Relaxed structures from a DFT study of these cases:
- the reaction O-H* + MoF6 → O-MoF5* + HF at a full inhibitor layer of bis(dimethylamino)dimethylsilane (bound by SiMe2(NMe2)2 + H* → SiC4H12N* + C2H7N; 2.1 per nm²), less one molecule per cell, on amorphous SiO2 with 4.1 OH per nm²
- the reaction MoF6 → MoF5* + F* at a full inhibitor layer of bis(dimethylamino)dimethylsilane (bound by SiMe2(NMe2)2 + H* → SiC4H12N* + C2H7N; 2.1 per nm²), less one molecule per cell, on amorphous SiO2 with 4.1 OH per nm²
- MoF6 adsorbed on a full inhibitor layer of bis(dimethylamino)dimethylsilane (bound by SiMe2(NMe2)2 + H* → SiC4H12N* + C2H7N; 2.1 per nm²), less one molecule per cell, on amorphous SiO2 with 4.1 OH per nm²
- the reaction O-[C4H12NSi]* + MoF6 → O-MoF5* + [C4H12NSi]F at a full inhibitor layer of bis(dimethylamino)dimethylsilane (bound by SiMe2(NMe2)2 + H* → SiC4H12N* + C2H7N; 2.1 per nm²), less one molecule per cell, on amorphous SiO2 with 4.1 OH per nm²
- the reaction O-H* + MoF6 → O-MoF5* + HF at a full inhibitor layer of bis(dimethylamino)dimethylsilane (bound by SiMe2(NMe2)2 + H* → SiC4H12N* + C2H7N; 2.1 per nm²) on amorphous SiO2 with 4.1 OH per nm²
- the reaction MoF6 → MoF5* + F* at a full inhibitor layer of bis(dimethylamino)dimethylsilane (bound by SiMe2(NMe2)2 + H* → SiC4H12N* + C2H7N; 2.1 per nm²) on amorphous SiO2 with 4.1 OH per nm²
- MoF6 adsorbed on a full inhibitor layer of bis(dimethylamino)dimethylsilane (bound by SiMe2(NMe2)2 + H* → SiC4H12N* + C2H7N; 2.1 per nm²) on amorphous SiO2 with 4.1 OH per nm²
- the reaction O-[C4H12NSi]* + MoF6 → O-MoF5* + [C4H12NSi]F at a full inhibitor layer of bis(dimethylamino)dimethylsilane (bound by SiMe2(NMe2)2 + H* → SiC4H12N* + C2H7N; 2.1 per nm²) on amorphous SiO2 with 4.1 OH per nm²

They can include metastable forms and reference structures, such as a clean host or a free molecule. Learned potentials proposed many of the starting structures, and made any amorphous part.

A slab (C12F6H45MoN3O60Si32), relaxed in r2SCAN+rVV10 with the first 34 atoms held:
159
Lattice="12.0481 0 0 -0.1842 12.0409 0 0 0 27.5" pbc="T T F"
H 6.495 8.504 6
H 1.397 2.37 6.221
H 5.891 4.253 6.189
H 11.44 11.547 6.235
O 0.269 11.591 6.618
O 0.771 2.226 6.933
O 8.161 3.645 7.092
H 10.633 4.226 7.212
Si 6.606 3.958 7.436
Si 6.571 8.685 7.449
Si 0.771 0.764 7.654
O 7.192 10.182 7.743
H 2.94 4.14 7.884
Si 9.444 3.98 8.027
O 5.941 2.668 8.148
O 7.549 7.546 8.092
O 5.076 8.57 8.086
O 2.237 0.405 8.21
O 6.488 5.182 8.481
O 9.145 0.083 8.704
O 11.695 0.874 8.784
O 9.067 5.368 8.81
O 3.884 10.753 8.875
O 9.703 2.679 8.951
Si 7.654 6.183 8.968
Si 7.948 10.878 9
Si 3.326 0.06 9.347
Si 10.2 1.178 9.301
Si 4.285 9.267 9.312
O 8.806 9.659 9.647
O 2.968 8.441 9.835
O 6.863 11.426 10.101
O 5.329 9.28 10.562
O 2.308 11.819 10.685
Si 3.023 4.315 9.329
O 3.019 5.906 9.488
O 4.472 1.167 9.667
Si 5.364 2.52 9.663
O 4.386 3.752 9.988
O 1.807 3.617 10.14
O 7.318 6.475 10.517
Si 2.84 7.034 10.602
O 6.555 2.654 10.771
O 10.338 1.076 10.899
Si 9.203 9.487 11.213
O 1.398 6.794 11.313
O 11.75 3.261 11.512
O 10.678 10.06 11.465
O 4.121 7.054 11.613
Si 1.318 3.331 11.657
O 9.031 7.976 11.731
Si 7.112 11.48 11.719
O 9.077 3.165 11.823
Si 10.497 2.334 11.901
Si 4.974 8.416 11.931
O 7.943 0.871 12.009
Si 7.606 2.438 11.983
Si 7.681 7.099 11.96
Si 2.015 0.322 12.124
O 8.195 10.368 12.106
O 2.008 1.952 12.191
O 0.302 11.908 12.311
O 6.42 7.981 12.512
O 1.688 4.58 12.649
Si 11.464 10.649 12.739
Si 1.139 6.115 12.78
O 5.916 11.29 12.797
O 4.001 9.289 12.879
O 7.988 5.951 13.026
O 0.346 9.423 13.204
O 2.723 11.625 13.253
O 10.806 1.821 13.386
O 11.681 6.09 13.393
O 7.094 2.805 13.469
H 9.333 3.874 13.605
H 4.928 4.814 13.659
O 1.902 7.183 13.758
O 10.433 11.254 13.897
Si 3.348 10.302 13.966
Si 1.12 8.517 14.311
Si 5.922 11.367 14.448
Si 10.323 0.761 14.501
O 9.274 4.208 14.509
Si 8.504 5.649 14.538
O 8.752 1.022 14.701
C 4.696 4.514 14.686
Si 7.405 1.929 14.837
H 4.903 3.449 14.774
H 3.621 4.66 14.829
H 9.817 10.226 14.837
O 6.202 0.85 14.916
H 1.128 2.115 14.9
Si 11.253 6.529 14.939
H 5.473 7.875 14.885
O 2.261 9.508 14.879
H 2.826 1.594 14.958
O 9.648 6.714 14.985
O 4.509 10.792 14.958
O 7.108 10.437 15.077
O -0.056 7.965 15.264
H 3.899 7.252 15.398
F 9.513 9.537 15.45
O 7.261 5.575 15.544
C 1.986 1.968 15.556
C 4.952 7.333 15.675
O 11.167 0.949 15.824
H 2.28 2.953 15.943
Si 5.607 5.607 15.881
O 11.829 5.486 16.014
O 7.335 2.783 16.184
H 7.578 3.717 16.156
F 7.547 8.273 16.153
H 0.046 10.186 16.346
N 1.668 1.036 16.616
H 5.015 7.927 16.586
Mo 7.633 9.986 16.838
F 8.776 11.451 16.927
H 3.675 0.491 16.957
H 4.6 3.179 17.044
Si 0.098 0.502 17.077
H 10.014 3.77 17.15
C -0.077 10.706 17.294
F 6.408 11.317 17.285
C 2.783 0.799 17.516
N 5.386 5.074 17.488
H 2.212 4.594 17.647
H 8.665 4.847 17.554
H 1.611 7.446 17.617
H 1.003 3.31 17.699
Si -0.005 5.601 17.671
H 11.042 10.355 17.745
C 4.985 3.742 17.892
C 9.578 4.379 17.945
F 8.974 9.306 17.933
H 0.751 10.397 17.937
H 0.003 8.075 17.979
H 3.04 1.698 18.092
C 1.25 4.3 18.079
F 6.541 9.205 18.119
H 2.548 0.003 18.225
C 0.688 7.249 18.17
H 5.823 3.172 18.312
H 6.225 6.844 18.266
N 10.502 5.399 18.396
C 11.465 1.252 18.636
H 11.317 2.328 18.58
C 5.882 5.864 18.6
H 4.198 3.798 18.653
H 9.276 3.711 18.762
H 10.502 0.788 18.866
H 9.056 6.866 18.86
H 6.726 5.367 19.097
H 1.382 4.224 19.161
H 0.944 7.249 19.233
C 9.891 6.324 19.327
H 5.098 6.016 19.353
H 0.089 1.052 19.476
H 10.61 7.062 19.678
H 9.496 5.791 20.201

A slab (C12F5H44MoN3O60Si32), relaxed in r2SCAN+rVV10 with the first 34 atoms held:
157
Lattice="12.0481 0 0 -0.1842 12.0409 0 0 0 27.5" pbc="T T F"
H 6.495 8.504 6
H 1.397 2.37 6.221
H 5.891 4.253 6.189
H 11.44 11.547 6.235
O 0.269 11.591 6.618
O 0.771 2.226 6.933
O 8.161 3.645 7.092
H 10.633 4.226 7.212
Si 6.606 3.958 7.436
Si 6.571 8.685 7.449
Si 0.771 0.764 7.654
O 7.192 10.182 7.743
H 2.94 4.14 7.884
Si 9.444 3.98 8.027
O 5.941 2.668 8.148
O 7.549 7.546 8.092
O 5.076 8.57 8.086
O 2.237 0.405 8.21
O 6.488 5.182 8.481
O 9.145 0.083 8.704
O 11.695 0.874 8.784
O 9.067 5.368 8.81
O 3.884 10.753 8.875
O 9.703 2.679 8.951
Si 7.654 6.183 8.968
Si 7.948 10.878 9
Si 3.326 0.06 9.347
Si 10.2 1.178 9.301
Si 4.285 9.267 9.312
O 8.806 9.659 9.647
O 2.968 8.441 9.835
O 6.863 11.426 10.101
O 5.329 9.28 10.562
O 2.308 11.819 10.685
Si 3.015 4.314 9.332
O 3.031 5.906 9.49
O 4.477 1.162 9.666
Si 5.364 2.518 9.666
O 4.376 3.743 9.99
O 1.791 3.637 10.151
O 7.31 6.473 10.516
Si 2.844 7.034 10.602
O 6.549 2.658 10.785
O 10.333 1.074 10.899
Si 9.214 9.48 11.208
O 1.403 6.796 11.312
O 10.699 10.031 11.42
O 11.746 3.239 11.557
O 4.118 7.062 11.623
Si 1.313 3.335 11.671
O 9.029 7.969 11.728
Si 7.125 11.478 11.717
O 9.078 3.163 11.833
Si 10.488 2.309 11.932
Si 4.972 8.424 11.932
O 7.948 0.871 12.003
Si 7.609 2.437 11.992
Si 7.676 7.101 11.954
Si 2.003 0.329 12.115
O 8.199 10.358 12.1
O 2.021 1.96 12.191
O 0.294 11.918 12.272
O 6.42 7.991 12.509
O 1.678 4.587 12.663
Si 11.463 10.644 12.702
Si 1.134 6.125 12.777
O 5.936 11.299 12.816
O 4.002 9.308 12.877
O 7.967 5.952 13.028
O 0.407 9.44 13.129
O 2.71 11.641 13.253
O 10.746 1.793 13.425
O 11.663 6.125 13.361
O 7.108 2.783 13.491
H 9.369 3.873 13.634
H 4.928 4.839 13.746
O 1.889 7.186 13.771
O 10.422 11.216 13.81
Si 3.329 10.314 13.958
Si 1.111 8.544 14.278
Si 10.285 0.64 14.475
O 9.31 4.246 14.523
Si 8.518 5.669 14.529
Si 5.885 11.395 14.453
O 8.71 0.924 14.708
C 4.711 4.598 14.791
Si 7.418 1.903 14.858
H 0.952 2.065 14.882
H 4.921 3.538 14.935
H 3.64 4.755 14.944
Si 11.243 6.581 14.9
H 5.823 8.008 14.904
O 2.253 9.517 14.879
O 6.174 0.862 14.968
H 2.677 1.642 14.97
O 9.637 6.774 14.954
O 4.48 10.815 14.958
H 4.153 7.452 15.062
O -0.099 8.033 15.216
O 7.033 10.473 15.192
C 1.816 2.009 15.543
O 7.302 5.595 15.57
C 5.125 7.491 15.562
O 11.086 0.805 15.835
H 2.055 3.033 15.863
Si 5.657 5.745 15.905
O 11.85 5.546 15.97
H 7.619 3.728 16.115
O 7.391 2.792 16.188
F 9.477 10.184 16.182
H 5.005 8.094 16.462
H 0.02 10.139 16.476
F 7.785 8.277 16.627
N 1.549 1.138 16.666
Mo 7.767 10.111 16.856
H 3.568 0.643 17.007
Si 0.019 0.475 17.11
H 4.742 3.379 17.209
F 7.805 11.917 17.26
H 9.939 4.043 17.42
H 1.998 7.186 17.428
C 0.035 10.695 17.412
N 5.384 5.351 17.547
C 2.686 1.001 17.554
Si 0.057 5.716 17.614
F 6.086 9.968 17.618
H 0.663 3.29 17.719
H 8.655 5.23 17.694
H 2.067 4.352 17.779
H 0.567 8.161 17.768
H 0.989 10.49 17.902
H 2.947 1.958 18.025
C 5.082 4.016 18.024
C 1.066 7.223 18.003
H 11.282 10.3 18.041
C 1.036 4.228 18.124
C 9.568 4.794 18.122
H 6.012 7.237 18.245
H 2.476 0.285 18.351
N 10.56 5.825 18.354
H 10.95 2.243 18.483
H 5.957 3.531 18.477
F 8.489 9.84 18.548
C 11.263 1.209 18.619
C 5.796 6.237 18.62
H 9.204 7.415 18.617
H 4.291 4.057 18.784
H 10.372 0.62 18.858
H 9.285 4.283 19.053
H 6.7 5.869 19.127
C 10.055 6.938 19.123
H 1.342 7.233 19.061
H 1.059 4.144 19.213
H 10.825 7.695 19.268
H 5.004 6.32 19.375
H 11.929 1.168 19.485
H 9.706 6.613 20.113

A slab (C12F5H44MoN3O60Si32), relaxed in r2SCAN+rVV10 with the first 34 atoms held:
157
Lattice="12.0481 0 0 -0.1842 12.0409 0 0 0 27.5" pbc="T T F"
H 6.495 8.504 6
H 1.397 2.37 6.221
H 5.891 4.253 6.189
H 11.44 11.547 6.235
O 0.269 11.591 6.618
O 0.771 2.226 6.933
O 8.161 3.645 7.092
H 10.633 4.226 7.212
Si 6.606 3.958 7.436
Si 6.571 8.685 7.449
Si 0.771 0.764 7.654
O 7.192 10.182 7.743
H 2.94 4.14 7.884
Si 9.444 3.98 8.027
O 5.941 2.668 8.148
O 7.549 7.546 8.092
O 5.076 8.57 8.086
O 2.237 0.405 8.21
O 6.488 5.182 8.481
O 9.145 0.083 8.704
O 11.695 0.874 8.784
O 9.067 5.368 8.81
O 3.884 10.753 8.875
O 9.703 2.679 8.951
Si 7.654 6.183 8.968
Si 7.948 10.878 9
Si 3.326 0.06 9.347
Si 10.2 1.178 9.301
Si 4.285 9.267 9.312
O 8.806 9.659 9.647
O 2.968 8.441 9.835
O 6.863 11.426 10.101
O 5.329 9.28 10.562
O 2.308 11.819 10.685
Si 3.016 4.313 9.332
O 3.03 5.905 9.491
O 4.476 1.162 9.667
Si 5.365 2.518 9.666
O 4.377 3.743 9.99
O 1.792 3.635 10.152
O 7.31 6.472 10.516
Si 2.845 7.035 10.603
O 6.549 2.657 10.786
O 10.334 1.073 10.899
Si 9.214 9.479 11.208
O 1.404 6.796 11.314
O 10.699 10.028 11.42
O 11.746 3.24 11.558
O 4.119 7.061 11.623
Si 1.313 3.334 11.671
O 9.029 7.968 11.728
Si 7.124 11.476 11.718
O 9.078 3.161 11.836
Si 10.489 2.308 11.932
Si 4.972 8.424 11.932
O 7.949 0.869 12.003
Si 7.609 2.435 11.993
Si 7.675 7.101 11.953
Si 2.003 0.328 12.115
O 8.199 10.358 12.1
O 2.019 1.959 12.194
O 0.294 11.915 12.273
O 6.42 7.992 12.508
O 1.679 4.586 12.664
Si 11.463 10.641 12.702
Si 1.137 6.125 12.779
O 5.935 11.298 12.816
O 4 9.308 12.875
O 7.964 5.953 13.029
O 0.407 9.436 13.129
O 2.709 11.642 13.255
O 10.751 1.788 13.424
O 11.667 6.126 13.365
O 7.108 2.781 13.492
H 9.364 3.875 13.627
H 4.929 4.83 13.753
O 1.893 7.185 13.772
O 10.424 11.211 13.812
Si 3.331 10.314 13.958
Si 1.114 8.543 14.279
Si 10.285 0.636 14.472
O 9.318 4.248 14.515
Si 8.521 5.669 14.527
Si 5.89 11.389 14.455
O 8.713 0.925 14.708
C 4.713 4.595 14.8
Si 7.418 1.9 14.859
H 0.951 2.074 14.885
H 4.921 3.535 14.948
Si 11.243 6.584 14.901
H 5.839 8.007 14.9
O 2.254 9.519 14.879
O 6.176 0.858 14.969
H 2.676 1.644 14.973
H 3.642 4.755 14.953
O 9.637 6.776 14.952
H 4.167 7.451 15.044
O 4.481 10.814 14.958
O -0.095 8.034 15.219
O 7.039 10.469 15.185
C 1.817 2.019 15.544
O 7.306 5.585 15.571
C 5.134 7.492 15.552
O 11.094 0.805 15.83
H 2.064 3.042 15.858
Si 5.662 5.748 15.905
O 11.842 5.551 15.979
H 7.604 3.733 16.104
O 7.396 2.792 16.186
F 9.496 10.182 16.208
H 5.008 8.098 16.449
H 0.034 10.147 16.486
F 7.799 8.264 16.625
N 1.55 1.161 16.675
Mo 7.768 10.103 16.858
H 3.563 0.657 17.025
Si 0.015 0.483 17.111
H 4.76 3.384 17.222
F 7.82 11.916 17.258
H 9.929 4.044 17.356
H 1.94 7.251 17.446
C 0.054 10.708 17.419
N 5.388 5.363 17.549
C 2.682 1.027 17.565
Si 0.045 5.722 17.621
F 6.069 9.967 17.593
H 0.691 3.309 17.735
H 2.079 4.394 17.75
H 8.632 5.195 17.71
H 0.483 8.176 17.805
H 1.013 10.513 17.903
H 2.949 1.99 18.02
C 5.096 4.028 18.034
C 1.011 7.251 18.026
C 1.06 4.256 18.124
C 9.561 4.756 18.099
H 11.307 10.313 18.055
H 6.025 7.25 18.235
H 2.465 0.326 18.373
N 10.54 5.794 18.355
H 10.947 2.258 18.466
H 5.975 3.551 18.489
C 11.265 1.228 18.616
C 5.799 6.255 18.618
F 8.467 9.825 18.56
H 9.168 7.353 18.702
H 4.305 4.067 18.794
H 10.378 0.637 18.862
H 9.307 4.2 19.012
H 6.697 5.884 19.133
H 1.293 7.255 19.082
H 1.114 4.181 19.212
C 10.031 6.867 19.178
H 10.793 7.627 19.344
H 5.004 6.349 19.368
H 11.934 1.2 19.479
H 9.7 6.495 20.157

A slab (C12H45N3O60Si32), relaxed in r2SCAN+rVV10 with the first 34 atoms held:
152
Lattice="12.0481 0 0 -0.1842 12.0409 0 0 0 27.5" pbc="T T F"
H 6.495 8.504 6
H 1.397 2.37 6.221
H 5.891 4.253 6.189
H 11.44 11.547 6.235
O 0.269 11.591 6.618
O 0.771 2.226 6.933
O 8.161 3.645 7.092
H 10.633 4.226 7.212
Si 6.606 3.958 7.436
Si 6.571 8.685 7.449
Si 0.771 0.764 7.654
O 7.192 10.182 7.743
H 2.94 4.14 7.884
Si 9.444 3.98 8.027
O 5.941 2.668 8.148
O 7.549 7.546 8.092
O 5.076 8.57 8.086
O 2.237 0.405 8.21
O 6.488 5.182 8.481
O 9.145 0.083 8.704
O 11.695 0.874 8.784
O 9.067 5.368 8.81
O 3.884 10.753 8.875
O 9.703 2.679 8.951
Si 7.654 6.183 8.968
Si 7.948 10.878 9
Si 3.326 0.06 9.347
Si 10.2 1.178 9.301
Si 4.285 9.267 9.312
O 8.806 9.659 9.647
O 2.968 8.441 9.835
O 6.863 11.426 10.101
O 5.329 9.28 10.562
O 2.308 11.819 10.685
Si 3.002 4.305 9.332
O 2.999 5.899 9.482
O 4.471 1.165 9.662
Si 5.359 2.521 9.666
O 4.369 3.747 9.987
O 1.784 3.616 10.153
O 7.31 6.471 10.515
Si 2.841 7.03 10.593
O 6.525 2.649 10.801
O 10.361 1.108 10.9
Si 9.19 9.489 11.219
O 1.412 6.796 11.33
O 10.668 10.045 11.473
O 11.742 3.273 11.596
O 4.13 7.046 11.595
Si 1.309 3.325 11.676
O 9.016 7.978 11.737
Si 7.101 11.502 11.707
O 9.05 3.178 11.787
Si 10.458 2.356 11.94
Si 4.984 8.404 11.923
O 7.98 0.871 11.979
Si 7.614 2.437 11.987
Si 7.682 7.077 11.958
Si 2.014 0.311 12.124
O 8.158 10.359 12.116
O 2.006 1.942 12.198
O 0.314 11.877 12.321
O 6.415 7.949 12.523
O 1.722 4.573 12.661
Si 11.474 10.613 12.748
Si 1.178 6.108 12.792
O 5.871 11.378 12.755
O 4.017 9.267 12.887
O 8.013 5.922 13.012
O 0.394 9.383 13.156
O 2.746 11.62 13.245
O 10.732 1.776 13.413
O 11.724 6.092 13.412
O 7.087 2.711 13.498
H 4.793 5.702 13.61
O 1.946 7.167 13.782
O 10.465 11.18 13.905
Si 3.363 10.297 13.958
H 5.164 4.039 14.05
Si 1.157 8.516 14.294
C 4.77 4.983 14.431
H 7.902 10.253 14.434
Si 5.933 11.316 14.411
Si 10.296 0.645 14.475
Si 8.533 5.749 14.54
O 8.706 0.827 14.683
O 9.276 4.324 14.691
H 3.719 4.836 14.693
Si 7.42 1.805 14.835
H 1.029 1.921 14.792
H 2.745 1.485 14.872
Si 11.262 6.584 14.92
O 9.672 6.873 14.868
O 2.279 9.513 14.884
O 7.076 10.301 14.924
O 6.185 0.776 15.008
O 4.527 10.754 14.96
O -0.012 7.99 15.274
H 8.913 3.756 15.395
C 1.881 1.809 15.462
O 7.292 5.952 15.545
H 5.073 7.997 15.812
O 11.033 0.907 15.867
H 2.114 2.805 15.862
Si 5.714 5.633 15.881
O 7.647 2.733 16.123
O 11.727 5.547 16.054
H 4.452 3.008 16.218
H 11.388 10.111 16.3
N 1.591 0.835 16.494
H 6.956 3.412 16.471
C 4.971 7.193 16.547
H 3.608 0.309 16.775
H 3.905 7.067 16.754
Si 0.023 0.379 17.03
N 5.822 4.354 17.094
C 4.81 3.304 17.203
C 11.762 10.576 17.212
C 2.719 0.56 17.364
H 10.286 3.497 17.362
H 2.176 4.612 17.354
H 0.687 10.127 17.421
H 8.887 4.564 17.47
H 5.46 7.533 17.461
H 1.02 3.311 17.612
H 5.252 2.419 17.673
Si -0.02 5.58 17.689
H 1.526 7.491 17.696
H 3.956 3.617 17.81
C 1.304 4.311 17.94
H 2.968 1.414 18.012
C 9.736 4.159 18.034
H 11.083 10.302 18.023
H 2.322 11.747 18.013
H -0.095 8.035 18.095
H 7.004 5.576 18.342
C 0.621 7.229 18.251
C 6.265 4.779 18.424
N 10.584 5.221 18.536
C 11.567 1.111 18.67
H 11.607 2.197 18.726
H 9.086 6.714 18.747
H 10.548 0.798 18.914
H 9.332 3.548 18.851
H 6.728 3.941 18.952
H 1.6 4.255 18.99
H 5.424 5.144 19.026
C 9.849 6.18 19.334
H 0.882 7.197 19.312
H 0.174 0.715 19.453
H 10.518 6.922 19.769
H 9.335 5.671 20.158

A slab (C12F6H45MoN3O60Si32), relaxed in r2SCAN+rVV10 with the first 34 atoms held:
159
Lattice="12.0481 0 0 -0.1842 12.0409 0 0 0 27.5" pbc="T T F"
H 6.495 8.504 6
H 1.397 2.37 6.221
H 5.891 4.253 6.189
H 11.44 11.547 6.235
O 0.269 11.591 6.618
O 0.771 2.226 6.933
O 8.161 3.645 7.092
H 10.633 4.226 7.212
Si 6.606 3.958 7.436
Si 6.571 8.685 7.449
Si 0.771 0.764 7.654
O 7.192 10.182 7.743
H 2.94 4.14 7.884
Si 9.444 3.98 8.027
O 5.941 2.668 8.148
O 7.549 7.546 8.092
O 5.076 8.57 8.086
O 2.237 0.405 8.21
O 6.488 5.182 8.481
O 9.145 0.083 8.704
O 11.695 0.874 8.784
O 9.067 5.368 8.81
O 3.884 10.753 8.875
O 9.703 2.679 8.951
Si 7.654 6.183 8.968
Si 7.948 10.878 9
Si 3.326 0.06 9.347
Si 10.2 1.178 9.301
Si 4.285 9.267 9.312
O 8.806 9.659 9.647
O 2.968 8.441 9.835
O 6.863 11.426 10.101
O 5.329 9.28 10.562
O 2.308 11.819 10.685
Si 3 4.303 9.333
O 2.99 5.897 9.485
O 4.471 1.165 9.663
Si 5.36 2.52 9.667
O 4.37 3.747 9.987
O 1.782 3.613 10.153
O 7.299 6.468 10.515
Si 2.834 7.03 10.595
O 6.525 2.645 10.806
O 10.36 1.108 10.9
Si 9.19 9.486 11.22
O 1.41 6.796 11.341
O 10.669 10.034 11.479
O 11.741 3.272 11.606
O 4.128 7.044 11.592
Si 1.308 3.322 11.678
O 9.014 7.968 11.727
Si 7.111 11.495 11.708
O 9.05 3.176 11.796
Si 10.459 2.349 11.948
Si 4.977 8.405 11.918
O 7.982 0.866 11.988
Si 7.616 2.431 11.991
Si 7.672 7.087 11.951
Si 2.011 0.309 12.124
O 8.151 10.346 12.104
O 2.004 1.94 12.197
O 0.317 11.864 12.319
O 6.407 7.954 12.527
O 1.733 4.57 12.662
Si 1.187 6.104 12.805
Si 11.47 10.607 12.758
O 5.87 11.383 12.753
O 4.007 9.269 12.876
O 7.985 5.931 13.019
O 0.392 9.374 13.166
O 2.751 11.629 13.248
O 10.725 1.768 13.418
O 11.742 6.072 13.448
O 7.087 2.705 13.503
H 4.872 5.782 13.549
O 1.957 7.167 13.787
Si 3.358 10.297 13.95
O 10.475 11.18 13.912
H 5.343 4.141 13.986
Si 1.163 8.515 14.302
C 4.873 5.051 14.36
Si 5.909 11.355 14.397
Si 10.301 0.634 14.491
Si 8.529 5.803 14.536
H 3.826 4.829 14.586
O 8.716 0.848 14.714
H 2.745 1.595 14.84
Si 7.431 1.815 14.849
H 1.022 2.016 14.802
O 9.187 4.361 14.76
O 9.686 6.903 14.84
F 7.094 10.419 14.838
Si 11.273 6.587 14.946
O 2.286 9.515 14.884
O 4.537 10.738 14.946
O 6.189 0.786 15.024
O 0.011 7.981 15.295
C 1.89 1.906 15.452
H 8.803 3.79 15.456
O 7.298 6.18 15.563
H 4.992 8.099 15.834
O 11.074 0.909 15.859
H 2.126 2.902 15.854
Si 5.701 5.735 15.857
O 7.623 2.756 16.134
O 11.667 5.555 16.104
H 4.512 3.084 16.173
H 7.714 7.575 16.296
H 11.406 10.136 16.347
N 1.632 0.927 16.483
H 6.951 3.459 16.462
C 4.864 7.25 16.512
H 3.79 7.066 16.6
H 3.66 0.42 16.738
O 7.932 8.422 16.782
Si 0.077 0.405 17.021
N 5.847 4.464 17.062
C 4.835 3.406 17.163
H 0.874 10.177 17.237
C -0.131 10.599 17.192
C 2.773 0.66 17.336
H 10.227 3.526 17.283
F 8.772 10.953 17.257
H 2.17 4.727 17.353
H 5.233 7.555 17.493
H 8.8 4.517 17.592
F 6.256 10.327 17.567
H 5.268 2.539 17.67
H 1.075 3.376 17.651
H 3.96 3.73 17.732
Si -0.064 5.597 17.741
H 1.372 7.59 17.745
H 3.02 1.516 17.982
C 9.708 4.106 18.048
C 1.326 4.39 17.961
H 2.393 11.846 17.987
Mo 7.865 9.6 18.13
H 11.382 10.302 18.095
H 11.778 8.031 18.203
H 6.96 5.738 18.335
C 0.499 7.267 18.316
C 6.25 4.914 18.401
N 10.55 5.162 18.566
C 11.603 1.129 18.655
H 11.596 2.217 18.691
H 9.396 3.415 18.84
F 9.481 9.035 18.849
H 10.601 0.771 18.906
H 6.728 4.094 18.943
H 1.65 4.356 19.005
H 5.386 5.257 18.981
F 6.968 8.318 19.153
H 9.005 6.419 19.291
H 0.231 0.775 19.44
H 0.791 7.23 19.368
C 9.925 5.92 19.628
F 7.692 10.676 19.631
H 10.592 6.693 20.004
H 9.656 5.263 20.464
